Relaxed structures from a DFT study of an O vacancy holding one H in amorphous In-Ga-Zn oxide (In:Ga:Zn = 1:2:1)

They can include metastable forms and reference structures, such as a clean host or a free molecule. Learned potentials proposed many of the starting structures, and made any amorphous part.

A periodic cell (Ga36HIn18O98Zn18, charge -1), relaxed in HSE06:
171
Lattice="12.8631 0 0 0 12.8631 0 0 0 12.8631" pbc="T T T"
O 5.226 12.396 0.106
In 3.959 1.204 0.186
O 9.795 5.289 0.315
Ga 1.909 5.947 0.335
In 3.142 9.62 0.412
O 7.092 9.927 0.382
O 3.546 5.077 0.482
O 12.508 9.84 0.485
Zn 0.253 1.722 0.615
O 6.736 5.053 0.646
O 11.937 7.223 0.569
O 2.046 7.786 0.561
O 8.169 7.438 0.674
O 11.893 3.858 0.836
O 2.16 2.198 0.945
Ga 10.288 2.827 0.9
O 4.788 2.777 1.304
Ga 6.639 3.223 1.273
In 6.247 8.31 1.272
Ga 0.439 8.403 1.252
O 0.237 12.517 1.393
O 8.5 2.685 1.537
O 11.371 1.494 1.588
Ga 3.036 3.673 1.691
In 10.183 6.861 1.743
Ga 5.044 11.608 1.744
O 9.778 11.906 1.815
O 1.469 4.951 1.865
O 4.725 9.759 1.892
O 3.477 12.727 1.959
O 2.016 10.235 2.079
Ga 1.754 12.008 2.299
Ga 12.636 4.442 2.421
Ga 11.438 12.656 2.403
O 10.256 8.666 2.778
O 6.188 7.313 3.039
O 0.397 8.26 3.043
O 6.213 12.171 2.952
Zn 7.054 5.609 3.14
O 6.62 3.714 3.239
O 11.55 5.758 3.157
O 8.892 6.267 3.305
In 8.234 11.74 3.281
Zn 3.053 1.329 3.417
Zn 8.437 2.479 3.481
O 3.264 3.313 3.545
Ga 11.756 9.236 3.624
O 11.921 11.061 3.628
O 1.5 0.262 3.705
Zn 2.117 9.118 3.692
O 0.092 3.276 3.815
Zn 8.681 8.264 3.82
O 7.38 9.76 3.881
O 10.093 3.368 4.012
O 11.18 0.555 4.126
O 3.519 7.889 4.097
O 8.061 0.775 4.163
In 5.321 8.937 4.17
Ga 9.988 5.183 4.436
Ga 11.537 2.315 4.507
In 5.135 3.249 4.745
Zn 12.729 6.591 4.662
Zn 5.28 12.278 4.661
Zn 1.748 3.914 4.759
O 4.332 1.148 4.936
O 4.346 10.621 4.982
O 9.403 11.186 5.049
O 1.593 5.819 5.14
Zn 1.046 12.069 5.131
O 12.054 8.389 5.25
Ga 11.086 11.87 5.191
O 1.747 10.15 5.269
Ga 3.214 6.661 5.382
O 8.373 5.055 5.501
O 4.534 5.325 5.468
O 11.176 5.645 5.794
O 9.017 8.218 5.807
Ga 7.678 0.789 5.976
O 6.295 8.255 6.031
In 7.886 10.052 5.976
O 6.709 11.976 5.989
O 1.871 2.514 6.139
O 6.699 2.481 6.108
O 11.846 2.037 6.34
O 12.498 11.66 6.34
Ga 3.273 1.351 6.529
O 9.139 1.764 6.529
In 7.682 6.682 6.521
Zn 0.3 9.675 6.474
Ga 3.109 10.724 6.471
Zn 10.759 7.867 6.612
O 2.353 12.534 6.61
Zn 8.393 3.552 6.702
O 4.381 3.068 6.873
O 3.493 7.635 7.043
H 10.402 12.415 7.059
Ga 10.597 1.09 7.348
Ga 0.479 2.53 7.317
Ga 4.722 4.865 7.258
Ga 11.115 4.993 7.54
O 6.449 5.31 7.683
O 4.522 10.625 7.721
Ga 5.785 2.022 7.77
In 5.334 8.746 7.766
O 11.93 9.047 7.779
O 7.075 0.603 7.925
O 4.41 0.699 7.935
O 12.723 4.142 7.919
O 1.693 10.33 7.908
Ga 6.049 11.817 7.91
O 7.222 10.237 7.953
O 9.637 4.081 8.134
Ga 1.095 12.247 8.148
O 10.893 6.701 8.245
O 8.228 7.177 8.441
O 0.825 1.226 8.526
O 3.664 5.352 8.649
Ga 2.79 6.967 8.63
O 1.068 6.51 8.873
Ga 11.621 10.226 9.119
O 10.48 1.346 9.178
Zn 12.463 7.623 9.162
O 12.379 11.848 9.188
Zn 8.53 0.258 9.285
O 5.602 2.951 9.321
Ga 8.479 10.666 9.41
Ga 9.658 7.481 9.546
O 5.587 7.662 9.482
O 9.944 9.443 9.504
In 6.911 6.044 9.614
O 2.38 12.18 9.61
Ga 4.05 0.071 9.714
In 0.675 4.689 9.82
O 5.635 12.039 9.817
Zn 3.915 3.82 9.93
O 3.043 8.239 9.995
In 2.013 10.089 9.998
In 9.824 3.229 10.055
O 2.122 3.335 10.084
O 8.05 1.915 10.245
O 12.806 9.343 10.337
Zn 11.646 0.418 10.409
Zn 1.683 1.49 10.418
O 11.58 4.24 10.507
O 7.432 9.806 10.665
Ga 6.695 3.232 10.758
O 8.047 4.592 10.811
O 11.072 7.149 10.778
Ga 4.682 8.264 10.925
O 3.653 1.294 11.022
O 5.409 4.814 10.966
O 8.291 7.179 11.041
O 0.312 0.862 11.637
O 4.522 9.871 11.705
In 6.286 11.215 11.68
O 0.864 5.604 11.774
O 11.079 11.931 11.781
In 11.47 8.812 11.917
O 1.976 10.75 11.973
Ga 8.273 1.39 12.077
O 9.891 2.277 12.05
Ga 8.159 8.822 12.103
In 11.659 5.448 12.165
O 8.173 12.451 12.251
O 6.707 2.352 12.414
Ga 8.225 5.819 12.426
In 0.19 11.652 12.359
O 5.179 7.333 12.486
O 9.721 9.68 12.494
Ga 5.15 5.494 12.633
Ga 9.649 11.497 12.854

A periodic cell (Ga36HIn18O98Zn18, charge +1), relaxed in r2SCAN:
171
Lattice="12.8631 0 0 0 12.8631 0 0 0 12.8631" pbc="T T T"
O 5.269 12.348 0.129
O 9.842 5.072 0.285
Ga 1.948 5.967 0.282
O 7.11 9.83 0.35
In 4.011 1.16 0.355
O 3.575 5.05 0.36
In 3.147 9.645 0.425
O 12.53 9.82 0.415
O 6.763 4.989 0.48
O 11.978 7.184 0.547
O 2.049 7.806 0.518
Zn 0.302 1.83 0.715
O 8.272 7.347 0.655
Ga 10.298 2.935 0.79
O 12.043 3.822 0.781
O 2.201 2.165 1.193
Ga 6.714 3.221 1.219
O 4.86 2.819 1.314
In 6.301 8.189 1.258
Ga 0.437 8.405 1.257
O 0.241 12.519 1.431
O 11.337 1.536 1.466
O 8.555 2.679 1.502
Ga 3.114 3.74 1.678
In 10.223 6.856 1.698
O 1.54 5.003 1.85
Ga 5.074 11.555 1.76
O 9.797 11.887 1.783
O 4.768 9.703 1.905
O 3.49 12.656 2.028
O 1.994 10.222 2.099
Ga 11.42 12.752 2.312
Ga 12.705 4.462 2.396
Ga 1.738 11.992 2.385
O 10.276 8.681 2.776
O 6.227 12.24 2.947
O 11.554 5.73 3.101
O 6.17 7.256 3.07
O 0.38 8.274 3.063
O 6.698 3.71 3.192
In 8.227 11.698 3.193
O 8.92 6.297 3.262
Zn 2.886 1.455 3.378
Zn 7.093 5.599 3.417
Zn 8.436 2.508 3.461
O 3.313 3.407 3.529
Ga 11.749 9.246 3.672
O 11.902 11.074 3.709
O 1.475 0.251 3.791
O 0.119 3.29 3.814
Zn 8.684 8.274 3.772
Zn 2.029 9.229 3.791
O 7.364 9.756 3.792
O 11.169 0.638 4.016
O 3.415 7.958 4.106
In 5.25 8.947 4.075
O 8.321 0.742 4.169
O 10.04 3.369 4.161
Ga 9.95 5.202 4.401
Zn 5.093 12.287 4.547
Ga 11.547 2.358 4.56
Zn 12.688 6.627 4.614
In 5.19 3.245 4.651
Zn 1.805 4 4.688
O 4.322 1.204 4.82
O 4.166 10.634 4.854
Ga 10.931 11.967 5.037
O 1.528 5.852 5.128
O 9.262 11.315 5.134
Ga 3.148 6.683 5.349
O 12.08 8.42 5.311
Zn 0.85 12.283 5.317
O 8.176 5.15 5.387
O 4.454 5.331 5.42
O 1.553 10.339 5.353
O 11.101 5.761 5.717
Ga 7.528 0.625 5.782
O 6.892 2.394 5.844
O 8.986 8.297 5.778
In 7.76 10.072 5.917
O 6.492 11.92 5.91
O 6.222 8.356 5.987
O 2.066 2.633 6.109
O 11.839 2.053 6.373
Ga 3.085 10.818 6.424
O 12.078 12.16 6.45
Ga 3.46 1.417 6.496
In 7.632 6.811 6.492
Zn 10.711 7.966 6.62
Zn 0.264 9.711 6.586
O 2.396 12.651 6.625
Zn 8.051 3.843 6.824
O 4.636 3.069 6.886
O 3.426 7.624 7.032
Ga 0.566 2.722 7.122
Ga 4.65 4.912 7.205
Ga 11.155 5.044 7.417
O 6.369 5.437 7.612
O 7.433 0.56 7.693
In 5.193 8.735 7.737
O 4.482 10.647 7.677
O 4.726 0.646 7.759
Ga 6.103 2.114 7.772
O 12.812 4.303 7.758
O 11.745 9.327 7.766
Ga 11.809 0.613 7.862
O 9.68 4.064 7.907
O 7.171 10.259 7.932
Ga 5.967 11.887 7.875
O 1.742 10.463 7.982
H 7.297 3.193 8.225
O 10.991 6.742 8.188
O 0.674 1.294 8.284
Ga 1.418 12.376 8.302
O 8.3 7.119 8.426
O 3.587 5.305 8.633
Ga 2.751 6.96 8.639
O 1.01 6.628 8.902
O 9.664 11.506 8.887
Zn 8.871 0.396 8.996
O 10.654 1.339 9.141
Zn 12.466 7.863 9.066
Ga 11.37 10.547 9.129
O 12.482 12.05 9.053
Ga 8.488 10.118 9.245
O 5.611 7.667 9.443
O 5.375 2.378 9.543
In 6.915 6.024 9.586
Ga 9.753 7.26 9.571
In 0.683 4.709 9.725
O 9.985 9.122 9.703
O 2.624 12.546 9.671
Ga 4.37 0.536 9.79
O 2.06 3.208 9.824
O 5.778 12.189 9.799
In 9.797 3.273 9.866
Zn 3.86 3.725 9.919
O 3.073 8.275 9.955
In 2.056 10.142 10.041
O 8.122 1.81 10.158
O 12.729 9.56 10.257
O 11.601 4.151 10.43
Zn 1.757 1.472 10.597
Ga 6.682 3.09 10.695
O 8.059 4.47 10.686
O 7.423 9.729 10.651
O 5.425 4.695 10.798
O 11.181 7 10.792
Ga 4.714 8.266 10.901
Zn 11.376 0.888 10.976
O 8.321 7.051 11.031
O 3.661 1.465 11.251
In 6.309 11.193 11.649
O 0.318 0.95 11.744
O 0.954 5.515 11.71
O 4.523 9.872 11.688
In 11.499 8.774 11.819
O 11.073 11.976 11.778
O 10.005 2.161 11.938
Ga 8.329 1.298 11.984
O 2.023 10.855 11.965
In 11.745 5.383 12.122
Ga 8.207 8.739 12.085
O 8.212 12.355 12.144
O 6.791 2.272 12.378
Ga 8.28 5.704 12.403
O 5.255 7.268 12.398
In 0.184 11.675 12.366
Ga 5.181 5.42 12.483
O 9.757 9.612 12.515
Ga 9.664 11.419 12.834

A periodic cell (Ga36HIn18O98Zn18, charge +1), relaxed in HSE06:
171
Lattice="12.8631 0 0 0 12.8631 0 0 0 12.8631" pbc="T T T"
O 5.282 12.346 0.119
O 9.824 5.154 0.275
Ga 1.928 5.955 0.278
O 7.08 9.838 0.333
In 4.057 1.17 0.374
O 3.56 5.046 0.36
In 3.131 9.637 0.406
O 12.54 9.805 0.391
O 6.759 5 0.471
O 2.037 7.796 0.511
O 11.957 7.189 0.551
Zn 0.332 1.776 0.739
O 8.242 7.379 0.653
Ga 10.31 2.865 0.812
O 11.979 3.826 0.806
O 2.226 2.15 1.224
Ga 6.733 3.241 1.217
In 6.278 8.199 1.238
Ga 0.426 8.39 1.246
O 4.881 2.833 1.317
O 0.263 12.489 1.441
O 11.368 1.491 1.47
O 8.571 2.709 1.523
Ga 3.115 3.742 1.68
In 10.204 6.851 1.699
Ga 5.094 11.537 1.738
O 1.518 4.983 1.835
O 9.792 11.88 1.788
O 4.76 9.7 1.889
O 3.516 12.649 2.012
O 2.018 10.227 2.082
Ga 11.433 12.712 2.329
Ga 12.684 4.459 2.399
Ga 1.773 11.991 2.384
O 10.281 8.67 2.771
O 6.242 12.222 2.926
O 6.157 7.279 3.049
O 0.385 8.301 3.05
O 11.549 5.736 3.108
O 6.692 3.729 3.196
In 8.233 11.705 3.202
O 8.92 6.306 3.271
Zn 2.891 1.459 3.364
Zn 7.088 5.624 3.406
Zn 8.43 2.522 3.481
O 3.319 3.419 3.527
Ga 11.747 9.246 3.66
O 11.875 11.075 3.701
O 1.504 0.229 3.798
O 0.106 3.293 3.816
Zn 8.697 8.289 3.786
Zn 2.041 9.236 3.782
O 7.369 9.766 3.809
O 11.176 0.636 4.017
O 3.426 7.975 4.139
In 5.259 8.952 4.072
O 8.321 0.742 4.165
O 10.037 3.377 4.189
Ga 9.949 5.212 4.408
Zn 5.114 12.295 4.526
Ga 11.542 2.357 4.566
In 5.191 3.247 4.643
Zn 12.683 6.624 4.62
Zn 1.804 3.993 4.69
O 4.328 1.214 4.805
O 4.181 10.643 4.837
Ga 10.926 11.975 5.04
O 1.53 5.853 5.119
O 9.26 11.322 5.136
Ga 3.147 6.678 5.349
O 12.077 8.425 5.297
Zn 0.867 12.295 5.34
O 8.182 5.177 5.399
O 4.443 5.327 5.417
O 1.575 10.338 5.373
O 11.101 5.762 5.725
Ga 7.533 0.63 5.777
O 6.905 2.401 5.825
O 8.976 8.308 5.794
In 7.756 10.083 5.918
O 6.498 11.936 5.907
O 6.219 8.36 5.994
O 2.071 2.632 6.123
O 11.845 2.039 6.367
Ga 3.11 10.836 6.409
O 12.076 12.152 6.447
Ga 3.477 1.418 6.486
In 7.626 6.822 6.502
Zn 10.714 7.961 6.616
Zn 0.276 9.704 6.581
O 2.417 12.648 6.635
Zn 8.077 3.834 6.801
O 4.652 3.069 6.861
Ga 0.56 2.708 7.121
O 3.412 7.595 7.051
Ga 4.652 4.905 7.196
Ga 11.154 5.033 7.418
O 6.344 5.473 7.612
O 4.502 10.632 7.648
O 7.461 0.582 7.676
O 4.762 0.657 7.732
In 5.165 8.715 7.72
Ga 6.117 2.12 7.752
O 12.8 4.279 7.777
O 11.772 9.3 7.765
Ga 11.827 0.584 7.878
O 9.695 4.031 7.897
O 7.191 10.293 7.92
Ga 5.966 11.893 7.867
O 1.773 10.483 8.028
H 7.281 3.23 8.217
O 10.96 6.723 8.191
O 0.67 1.276 8.264
Ga 1.461 12.383 8.337
O 8.286 7.09 8.43
O 3.591 5.275 8.627
Ga 2.738 6.908 8.646
O 0.999 6.594 8.924
O 9.687 11.511 8.887
Zn 8.895 0.411 8.972
Zn 12.423 7.801 9.081
Ga 11.37 10.527 9.106
O 12.504 12.017 9.054
O 10.677 1.331 9.15
Ga 8.49 10.144 9.238
O 5.601 7.693 9.439
O 5.39 2.389 9.529
In 6.89 6.032 9.58
Ga 9.722 7.266 9.574
In 0.653 4.682 9.749
O 9.969 9.12 9.663
O 2.658 12.699 9.665
Ga 4.405 0.586 9.799
O 5.782 12.206 9.789
O 2.046 3.223 9.884
In 9.792 3.273 9.856
Zn 3.855 3.719 9.936
O 3.047 8.209 9.981
In 1.937 9.995 10.038
O 8.136 1.831 10.145
O 12.685 9.502 10.255
O 11.571 4.157 10.442
Zn 1.807 1.467 10.637
O 7.43 9.763 10.644
Ga 6.69 3.111 10.689
O 8.052 4.49 10.662
O 5.423 4.702 10.805
O 11.143 7.004 10.798
Ga 4.697 8.257 10.903
Zn 11.393 0.889 10.995
O 8.281 7.077 11.028
O 3.728 1.516 11.289
In 6.293 11.195 11.63
O 0.907 5.508 11.728
O 4.52 9.853 11.7
O 0.342 0.934 11.763
In 11.469 8.761 11.837
O 11.089 11.984 11.809
O 1.994 10.808 11.904
Ga 8.327 1.297 11.958
O 10.002 2.145 11.951
In 11.706 5.381 12.132
Ga 8.187 8.763 12.081
O 8.214 12.364 12.136
O 6.82 2.297 12.373
Ga 8.262 5.746 12.398
O 5.235 7.259 12.398
In 0.192 11.668 12.377
Ga 5.168 5.416 12.488
O 9.742 9.631 12.491
Ga 9.661 11.434 12.833

A periodic cell (Ga36HIn18O98Zn18, charge +1), relaxed in r2SCAN:
171
Lattice="12.8631 0 0 0 12.8631 0 0 0 12.8631" pbc="T T T"
O 5.243 12.381 0.106
In 4.011 1.214 0.206
O 9.863 5.104 0.308
Ga 1.966 5.978 0.328
In 3.145 9.652 0.432
O 7.16 9.911 0.391
O 12.54 9.851 0.415
O 3.611 5.115 0.474
O 2.048 7.816 0.542
Zn 0.292 1.865 0.648
O 6.794 5.001 0.556
O 11.978 7.21 0.552
O 8.256 7.378 0.648
Ga 10.281 2.943 0.793
O 12.035 3.835 0.786
O 2.209 2.243 0.916
Ga 6.712 3.211 1.231
O 4.865 2.8 1.299
In 6.301 8.277 1.279
Ga 0.438 8.434 1.254
O 11.345 1.558 1.437
O 0.236 12.558 1.382
O 8.542 2.702 1.529
Ga 3.093 3.711 1.658
In 10.229 6.892 1.707
O 9.787 11.941 1.735
Ga 5.02 11.635 1.768
O 1.524 4.994 1.874
O 4.752 9.768 1.903
O 3.45 12.749 1.97
O 1.991 10.257 2.099
Ga 1.716 12.03 2.346
Ga 11.416 12.775 2.282
Ga 12.685 4.468 2.404
O 10.288 8.713 2.774
O 6.204 12.294 2.93
O 6.094 7.246 3.023
O 11.548 5.752 3.113
O 0.361 8.293 3.055
O 8.903 6.337 3.244
In 8.199 11.75 3.152
O 6.681 3.706 3.271
Zn 3.032 1.337 3.418
Zn 7.07 5.632 3.414
Zn 8.437 2.465 3.484
O 3.265 3.33 3.507
Ga 11.747 9.31 3.669
O 7.301 9.746 3.732
O 11.947 11.14 3.693
O 1.481 0.284 3.764
O 0.082 3.299 3.819
Zn 8.69 8.325 3.76
Zn 2.016 9.218 3.757
O 11.116 0.679 3.978
O 3.396 7.967 4.123
In 5.218 8.96 4.052
O 8.221 0.746 4.214
O 10.004 3.409 4.185
Ga 9.945 5.252 4.391
Ga 11.506 2.382 4.559
In 5.127 3.287 4.63
Zn 12.724 6.656 4.582
Zn 1.766 3.974 4.674
Zn 5.325 12.342 4.668
O 4.364 1.19 4.906
O 4.262 10.71 4.879
O 9.317 11.125 4.934
Ga 10.873 12.02 5.006
O 1.55 5.84 5.111
Zn 0.79 12.222 5.213
O 12.085 8.434 5.29
O 1.563 10.326 5.306
O 8.206 5.244 5.401
Ga 3.17 6.676 5.367
O 4.55 5.401 5.468
O 11.102 5.785 5.732
O 8.979 8.325 5.772
In 7.702 10.082 5.841
O 6.19 8.32 5.958
O 6.688 11.984 6.025
Ga 8.069 0.585 6.075
O 2.034 2.673 6.153
O 7.179 2.322 6.319
O 11.807 2.091 6.37
Ga 3.07 10.861 6.358
O 12.058 12.156 6.398
Ga 3.352 1.407 6.508
In 7.654 6.877 6.548
Zn 10.713 7.933 6.579
Zn 0.296 9.646 6.575
O 2.296 12.639 6.603
O 4.707 3.08 6.733
Zn 8.174 3.874 6.771
O 3.376 7.664 7.023
Ga 0.532 2.713 7.163
Ga 4.832 4.88 7.231
Ga 11.132 5.03 7.417
O 6.602 5.351 7.701
In 5.126 8.757 7.681
O 4.423 10.688 7.661
H 9.52 11.458 7.669
Ga 11.683 0.627 7.768
Ga 5.968 1.944 7.76
O 12.76 4.283 7.811
O 11.754 9.228 7.763
O 4.436 0.763 7.936
O 7.065 10.119 7.9
O 1.677 10.417 7.937
O 9.624 4.127 7.991
Ga 5.998 11.759 7.961
O 7.086 0.426 8.112
O 10.907 6.711 8.204
Ga 1.246 12.301 8.235
O 0.578 1.257 8.3
O 8.264 7.585 8.505
O 3.722 5.343 8.601
Ga 2.793 6.942 8.635
O 9.513 11.314 8.633
Zn 8.826 0.508 8.862
O 1.048 6.59 8.871
O 12.316 12.014 8.984
O 10.598 1.32 9.149
Zn 12.495 7.801 9.071
Ga 8.334 9.575 9.126
Ga 11.38 10.432 9.123
O 5.654 2.948 9.25
O 5.58 7.684 9.407
Ga 9.823 7.254 9.644
Ga 4.1 0.196 9.749
O 2.105 3.247 9.745
In 6.927 6.12 9.662
O 2.366 12.383 9.707
In 0.694 4.718 9.753
O 10.042 9.157 9.816
O 5.536 11.948 9.85
In 9.835 3.297 9.93
Zn 3.929 3.744 9.866
O 3.072 8.261 9.963
In 2.025 10.11 10.022
O 8.132 1.944 10.113
O 12.76 9.534 10.248
Zn 1.703 1.549 10.52
O 11.634 4.153 10.482
Ga 6.726 3.232 10.701
O 8.104 4.57 10.732
O 7.402 9.643 10.679
O 11.315 7.011 10.775
Zn 11.367 0.859 10.936
O 5.433 4.799 10.901
Ga 4.719 8.277 10.901
O 3.732 1.472 11.027
O 8.436 7.064 11.036
O 0.311 0.961 11.681
O 0.998 5.506 11.74
O 4.538 9.858 11.727
In 6.314 11.172 11.673
O 11.078 11.945 11.717
In 11.512 8.802 11.828
Ga 8.303 1.317 11.907
O 9.99 2.16 11.942
O 2.027 10.831 11.964
O 8.219 12.369 12.038
Ga 8.235 8.771 12.137
In 11.785 5.402 12.161
O 6.788 2.313 12.34
In 0.202 11.691 12.331
Ga 8.294 5.717 12.443
O 5.318 7.317 12.409
Ga 5.206 5.481 12.584
O 9.783 9.625 12.569
Ga 9.661 11.448 12.801

A periodic cell (Ga36HIn18O98Zn18, charge +1), relaxed in HSE06:
171
Lattice="12.8631 0 0 0 12.8631 0 0 0 12.8631" pbc="T T T"
O 5.267 12.385 0.123
In 4.016 1.194 0.196
O 9.841 5.17 0.304
Ga 1.958 5.964 0.345
In 3.109 9.653 0.446
O 12.56 9.819 0.378
O 7.16 9.938 0.377
O 3.605 5.108 0.501
Zn 0.287 1.828 0.629
O 6.787 5.005 0.596
O 11.931 7.208 0.559
O 8.206 7.397 0.645
O 2.041 7.8 0.564
Ga 10.261 2.874 0.791
O 11.964 3.825 0.803
O 2.213 2.227 0.883
Ga 6.722 3.175 1.165
In 6.236 8.326 1.204
Ga 0.403 8.389 1.228
O 4.884 2.779 1.262
O 11.344 1.516 1.418
O 0.237 12.534 1.381
O 8.53 2.733 1.549
Ga 3.073 3.686 1.64
In 10.191 6.872 1.723
O 9.759 11.944 1.745
Ga 5.036 11.647 1.784
O 1.49 4.957 1.861
O 4.745 9.794 1.913
O 3.463 12.758 1.966
O 2.007 10.279 2.103
Ga 1.729 12.043 2.34
Ga 11.413 12.747 2.277
Ga 12.644 4.459 2.403
O 10.274 8.679 2.789
O 6.078 7.306 2.948
O 6.224 12.303 2.943
O 0.363 8.301 3.029
Zn 7.024 5.655 3.135
O 11.527 5.753 3.116
In 8.207 11.791 3.179
O 6.645 3.738 3.29
O 8.865 6.319 3.273
Zn 3.069 1.311 3.432
Zn 8.402 2.52 3.506
O 3.259 3.321 3.482
Ga 11.746 9.286 3.649
Zn 2.021 9.203 3.732
O 11.917 11.117 3.659
O 1.489 0.29 3.753
O 0.064 3.3 3.816
Zn 8.67 8.33 3.778
O 7.31 9.783 3.783
O 11.129 0.668 3.969
In 5.241 8.99 4.045
O 8.217 0.788 4.228
O 10.009 3.412 4.184
O 3.426 7.998 4.165
Ga 9.929 5.25 4.435
Ga 11.496 2.374 4.556
In 5.081 3.348 4.62
Zn 12.719 6.638 4.587
Zn 1.752 3.973 4.658
Zn 5.41 12.385 4.718
O 4.378 1.212 4.918
O 4.316 10.758 4.853
O 9.306 11.187 4.958
Ga 10.902 12.003 4.988
O 1.57 5.849 5.086
Zn 0.823 12.228 5.214
O 12.1 8.436 5.27
O 1.597 10.33 5.288
Ga 3.182 6.682 5.377
O 8.323 5.247 5.534
O 4.537 5.393 5.486
O 11.149 5.775 5.737
O 8.989 8.356 5.789
In 7.713 10.108 5.87
O 6.199 8.308 5.954
Ga 8.204 0.583 6.072
O 6.755 12.04 6.108
O 2.039 2.696 6.164
Ga 3.106 10.888 6.309
O 11.813 2.088 6.361
O 12.078 12.164 6.37
Ga 3.354 1.43 6.512
O 7.26 2.257 6.494
In 7.676 6.893 6.553
Zn 10.735 7.926 6.575
Zn 0.354 9.605 6.562
O 2.31 12.643 6.587
O 4.767 3.084 6.706
Zn 8.182 3.867 6.852
O 3.38 7.652 7.04
Ga 0.527 2.71 7.162
Ga 4.86 4.866 7.25
Ga 11.149 5.031 7.426
O 4.443 10.674 7.596
H 9.501 11.503 7.627
O 6.6 5.405 7.721
In 5.129 8.748 7.665
Ga 11.678 0.621 7.757
Ga 5.958 1.891 7.822
O 12.765 4.266 7.843
O 11.826 9.155 7.759
O 7.048 10.08 7.905
O 1.687 10.422 7.925
O 4.349 0.829 7.986
O 9.678 4.109 8.029
Ga 6.013 11.705 8.03
O 10.895 6.698 8.214
Ga 1.234 12.288 8.209
O 0.577 1.242 8.272
O 6.921 0.383 8.43
Zn 8.811 0.73 8.524
O 8.277 7.602 8.51
O 9.566 11.108 8.508
O 3.732 5.34 8.6
Ga 2.8 6.931 8.647
O 1.066 6.562 8.91
O 12.295 11.991 8.938
O 10.616 1.317 9.149
Zn 12.499 7.761 9.106
Ga 8.371 9.586 9.115
Ga 11.382 10.393 9.05
O 5.648 3.013 9.232
O 5.565 7.717 9.416
Ga 4.052 0.139 9.746
In 6.926 6.178 9.668
Ga 9.828 7.258 9.654
O 2.306 12.371 9.706
O 2.102 3.249 9.812
In 0.695 4.703 9.789
In 9.884 3.311 9.948
Zn 3.926 3.753 9.867
O 10.077 9.139 9.855
O 5.353 11.753 9.878
O 8.166 2.049 10.024
O 3.055 8.276 9.962
In 1.978 10.105 10.005
O 12.754 9.538 10.241
Zn 1.71 1.523 10.531
O 11.651 4.157 10.524
Ga 6.746 3.293 10.659
O 8.097 4.641 10.737
O 7.445 9.688 10.672
O 11.321 7.008 10.785
Zn 11.359 0.806 10.907
O 5.434 4.818 10.919
Ga 4.683 8.276 10.908
O 3.726 1.407 11.034
O 8.435 7.107 11.037
O 0.302 0.929 11.674
In 6.298 11.167 11.669
Ga 8.297 1.303 11.764
O 0.975 5.504 11.771
In 11.481 8.821 11.802
O 4.561 9.799 11.832
O 11.079 11.944 11.767
O 9.969 2.145 11.93
O 2.022 10.813 11.947
O 8.204 12.379 12.017
Ga 8.24 8.797 12.134
In 11.766 5.411 12.187
O 6.828 2.331 12.272
In 0.202 11.67 12.337
Ga 8.278 5.756 12.434
O 5.298 7.291 12.395
Ga 5.198 5.466 12.601
O 9.781 9.639 12.598
Ga 9.632 11.461 12.803
